Relaxed structures: F-43m GaAs(110) on P4mm BaTiO3(110)

1 cell of GaAs(110) on 1 of BaTiO3(110), with [1-10] along [001]; the film is strained by +1.1% and −0.5% in the plane and +0.1% along its normal. The learned potential PET-MAD placed the film on the substrate, for up to three pairs of terminations. DFT then relaxed up to 6 Å on each side of the interface, with the rest of the substrate held and the rest of the film rigid, and the same atoms of each slab alone.

The interface (12 As, 7 Ba, 12 Ga, 21 O and 7 Ti atoms), relaxed in r2SCAN+rVV10:
59
Lattice="4.0379 0 0 0 5.6231 0 0 0 57.6" pbc="T T F"
O 1.973 1.396 7.17
Ba 4.036 5.618 8.191
Ti 2.059 2.592 8.434
O 3.964 2.929 8.353
O 1.956 4.353 9.677
O 1.985 1.456 9.841
Ti 2.103 5.542 11.147
O 3.947 5.612 11.145
Ba 0.016 2.79 11.19
O 1.974 1.406 12.573
O 1.974 4.217 12.573
Ba 0.013 0 13.978
Ti 2.087 2.812 13.978
O 3.953 2.812 13.978
O 1.974 1.406 15.384
O 1.974 4.217 15.384
Ti 2.087 0 16.79
O 3.953 0 16.79
Ba 0.013 2.812 16.79
O 1.974 1.406 18.196
O 1.974 4.217 18.196
Ba 0.013 0 19.601
Ti 2.087 2.812 19.601
O 3.953 2.812 19.601
O 1.97 1.432 21.008
O 1.978 4.234 21.054
O 3.937 0.028 22.433
Ba 0.018 2.828 22.377
Ti 2.106 5.597 22.425
O 1.97 1.485 23.779
O 1.941 4.399 23.948
Ti 2.102 2.747 25.07
O 3.937 2.915 25.067
Ba 0.004 0.114 25.456
O 1.944 1.646 26.545
As 3.926 3.897 28.145
Ga 1.91 2.51 28.296
As 1.917 0.957 30.189
Ga 3.935 5.177 30.186
Ga 1.921 2.388 32.177
As 3.94 3.786 32.204
As 1.92 0.975 34.19
Ga 3.938 5.199 34.19
Ga 1.919 2.387 36.189
As 3.939 3.787 36.189
As 1.92 0.975 38.189
Ga 3.938 5.199 38.189
Ga 1.919 2.387 40.189
As 3.939 3.787 40.188
As 1.92 0.975 42.188
Ga 3.938 5.199 42.188
Ga 1.919 2.387 44.188
As 3.939 3.787 44.188
As 1.922 1 46.202
Ga 3.941 5.215 46.17
As 3.943 3.777 48.168
Ga 1.925 2.374 48.268
Ga 3.935 5.603 49.755
As 1.917 1.159 50.421

The strained slab of F-43m GaAs(110) alone (12 As and 12 Ga atoms), relaxed in r2SCAN+rVV10:
24
Lattice="4.0379 0 0 0 5.6231 0 0 0 35.84" pbc="T T F"
As 3.952 3.942 6.688
Ga 1.932 2.763 7.352
Ga 3.961 5.154 8.84
As 1.942 0.935 8.938
Ga 1.938 2.365 10.939
As 3.958 3.775 10.905
As 1.937 0.94 12.921
Ga 3.956 5.163 12.921
Ga 1.937 2.352 14.92
As 3.956 3.751 14.92
As 1.937 0.94 16.92
Ga 3.956 5.163 16.92
Ga 1.937 2.352 18.92
As 3.956 3.751 18.92
As 1.937 0.94 20.919
Ga 3.956 5.163 20.919
Ga 1.937 2.352 22.919
As 3.956 3.751 22.919
As 1.939 0.965 24.933
Ga 3.958 5.179 24.901
As 3.96 3.742 26.899
Ga 1.942 2.339 26.999
Ga 3.952 5.567 28.486
As 1.934 1.123 29.152
